Relaxed structures from a DFT study of these cases:
- Ni in place of one W atom 1.2 Å below the Si-terminated tetragonal WSi2(112) surface
- Ni in place of one W atom 3.1 Å below the Si-terminated tetragonal WSi2(112) surface
- Ni in place of one W atom 5.1 Å below the Si-terminated tetragonal WSi2(112) surface

They can include metastable forms, forms that only their symmetry keeps from distorting, and reference structures, such as a clean host or a free molecule. Many lattices were held, and may come from another functional. Learned potentials proposed many of the starting structures, and made any amorphous part.

A slab (1 Ni, 48 Si and 19 W atoms), relaxed in rev-vdW-DF2 with the first 20 atoms held:
68
Lattice="9.1245 0 0 -4.5622 9.0855 0 0 0 24" pbc="T T F"
Si 2.281 3.577 5.5
Si 6.843 3.577 5.5
Si -2.281 8.12 5.5
Si 2.281 8.12 5.5
Si 0 2.423 6.17
Si 4.562 2.423 6.17
Si 0 6.966 6.17
Si 4.562 6.966 6.17
W 2.281 1.302 6.821
W 6.843 1.302 6.821
W -2.281 5.844 6.821
W 2.281 5.844 6.821
Si 0 0.18 7.473
Si 4.562 0.18 7.473
Si 0 4.723 7.473
Si 4.562 4.723 7.473
Si 2.281 3.569 8.143
Si 6.843 3.569 8.143
Si -2.281 8.111 8.143
Si 2.281 8.111 8.143
W -0.002 2.438 8.818
W 4.565 2.438 8.819
W -0.002 6.983 8.816
W 4.564 6.983 8.816
Si 2.28 1.3 9.418
Si 6.842 1.303 9.421
Si -2.282 5.847 9.42
Si 2.281 5.845 9.409
Si 0.002 0.155 10.109
Si 4.562 0.154 10.108
Si -0.001 4.697 10.106
Si 4.565 4.698 10.107
W 2.282 3.568 10.763
W 6.843 3.574 10.774
W -2.281 8.116 10.778
W 2.282 8.105 10.783
Si 0.001 2.445 11.458
Si 4.559 2.445 11.458
Si 0 6.984 11.455
Si 4.561 6.985 11.456
Si 2.281 5.825 12.028
Si 2.28 1.302 12.107
Si 6.844 1.298 12.093
Si -2.28 5.843 12.114
W -0.009 0.153 12.735
W 4.571 0.154 12.735
W 0.008 4.709 12.739
W 4.554 4.707 12.744
Si 2.281 3.584 13.366
Si 6.844 3.558 13.353
Si -2.28 8.107 13.381
Si 2.281 8.112 13.396
Si 0.018 2.462 14.214
Si 4.547 2.456 14.208
Si 0.001 6.973 14.205
Si 4.567 6.976 14.206
Ni 2.284 5.872 14.388
W 6.843 1.272 14.637
W 2.28 1.282 14.662
W -2.278 5.788 14.688
Si -0.051 0.149 15.358
Si 4.614 0.145 15.355
Si 0.09 4.731 15.383
Si 4.479 4.735 15.383
Si 6.853 3.465 15.847
Si -2.272 8.06 15.895
Si 2.286 3.544 16.012
Si 2.28 7.941 16.026

A slab (1 Ni, 48 Si and 19 W atoms), relaxed in rev-vdW-DF2 with the first 20 atoms held:
68
Lattice="9.1245 0 0 -4.5622 9.0855 0 0 0 24" pbc="T T F"
Si 2.281 3.577 5.5
Si 6.843 3.577 5.5
Si -2.281 8.12 5.5
Si 2.281 8.12 5.5
Si 0 2.423 6.17
Si 4.562 2.423 6.17
Si 0 6.966 6.17
Si 4.562 6.966 6.17
W 2.281 1.302 6.821
W 6.843 1.302 6.821
W -2.281 5.844 6.821
W 2.281 5.844 6.821
Si 0 0.18 7.473
Si 4.562 0.18 7.473
Si 0 4.723 7.473
Si 4.562 4.723 7.473
Si 2.281 3.569 8.143
Si 6.843 3.569 8.143
Si -2.281 8.111 8.143
Si 2.281 8.111 8.143
W 0 2.439 8.818
W 4.563 2.437 8.83
W -0.001 6.981 8.823
W 4.562 6.989 8.816
Si 2.279 1.299 9.421
Si 6.844 1.299 9.421
Si -2.285 5.843 9.421
Si 2.284 5.842 9.421
Si 0 0.16 10.12
Si 4.563 0.153 10.114
Si 0.001 4.693 10.081
Si 4.563 4.707 10.116
W 2.283 3.571 10.765
W 6.842 3.571 10.765
W -2.281 8.102 10.777
W 2.281 8.103 10.778
Si 4.561 2.44 11.463
Si 0 2.467 11.453
Si -0.001 6.987 11.451
Si 4.561 6.993 11.465
Si 2.283 1.297 12.099
Si 6.841 1.298 12.101
Si -2.246 5.83 12.105
Si 2.249 5.829 12.102
Ni 0.001 4.704 12.459
W 4.561 0.133 12.729
W 0 0.205 12.742
W 4.563 4.715 12.732
Si 2.281 3.566 13.336
Si 6.844 3.569 13.334
Si -2.271 8.097 13.371
Si 2.269 8.096 13.369
Si 4.563 2.495 14.234
Si 4.562 6.999 14.179
Si -0.003 7.124 14.389
Si 0 2.345 14.465
W 2.292 1.285 14.648
W 6.832 1.283 14.65
W -2.299 5.821 14.659
W 2.294 5.82 14.655
Si 0.002 4.703 14.953
Si 0.003 0.108 15.369
Si 4.563 0.231 15.377
Si 4.563 4.752 15.36
Si 2.349 3.529 15.875
Si 6.821 3.532 15.865
Si -2.289 8.049 15.923
Si 2.302 8.046 15.92

A slab (1 Ni, 48 Si and 19 W atoms), relaxed in rev-vdW-DF2 with the first 20 atoms held:
68
Lattice="9.1245 0 0 -4.5622 9.0855 0 0 0 24" pbc="T T F"
Si 2.281 3.577 5.5
Si 6.843 3.577 5.5
Si -2.281 8.12 5.5
Si 2.281 8.12 5.5
Si 0 2.423 6.17
Si 4.562 2.423 6.17
Si 0 6.966 6.17
Si 4.562 6.966 6.17
W 2.281 1.302 6.821
W 6.843 1.302 6.821
W -2.281 5.844 6.821
W 2.281 5.844 6.821
Si 0 0.18 7.473
Si 4.562 0.18 7.473
Si 0 4.723 7.473
Si 4.562 4.723 7.473
Si 2.281 3.569 8.143
Si 6.843 3.569 8.143
Si -2.281 8.111 8.143
Si 2.281 8.111 8.143
W -0.009 2.427 8.825
W 4.571 2.427 8.825
W -0.002 6.984 8.803
W 4.563 6.984 8.805
Si 2.281 1.3 9.414
Si 6.843 1.319 9.407
Si -2.282 5.848 9.428
Si 2.281 5.865 9.409
Si -0.018 0.14 10.119
Si 4.58 0.141 10.118
Si 0.003 4.712 10.098
Si 4.56 4.712 10.097
W 2.283 3.599 10.75
Ni 2.276 8.093 10.694
W 6.843 3.557 10.759
W -2.281 8.119 10.758
Si 0.004 2.449 11.466
Si 4.562 2.449 11.467
Si 0.011 7.019 11.453
Si 4.552 7.019 11.454
Si 2.283 1.302 12.079
Si 6.845 1.288 12.097
Si -2.281 5.848 12.099
Si 2.282 5.832 12.088
W 0.011 0.173 12.733
W 4.557 0.172 12.73
W 0.012 4.727 12.708
W 4.552 4.725 12.709
Si 2.283 3.563 13.343
Si 6.846 3.562 13.335
Si 2.283 8.111 13.307
Si -2.277 8.095 13.354
Si -0.003 2.475 14.239
Si 4.561 2.477 14.24
Si -0.005 7.021 14.269
Si 4.563 7.022 14.271
W 2.285 1.272 14.637
W 6.848 1.281 14.648
W 2.285 5.831 14.627
W -2.278 5.808 14.661
Si -0.006 4.726 15.342
Si 4.536 4.723 15.344
Si -0.022 0.183 15.355
Si 4.553 0.186 15.354
Si 6.731 3.484 15.846
Si 2.172 3.497 15.862
Si -2.396 8.036 15.883
Si 2.173 8.032 15.854
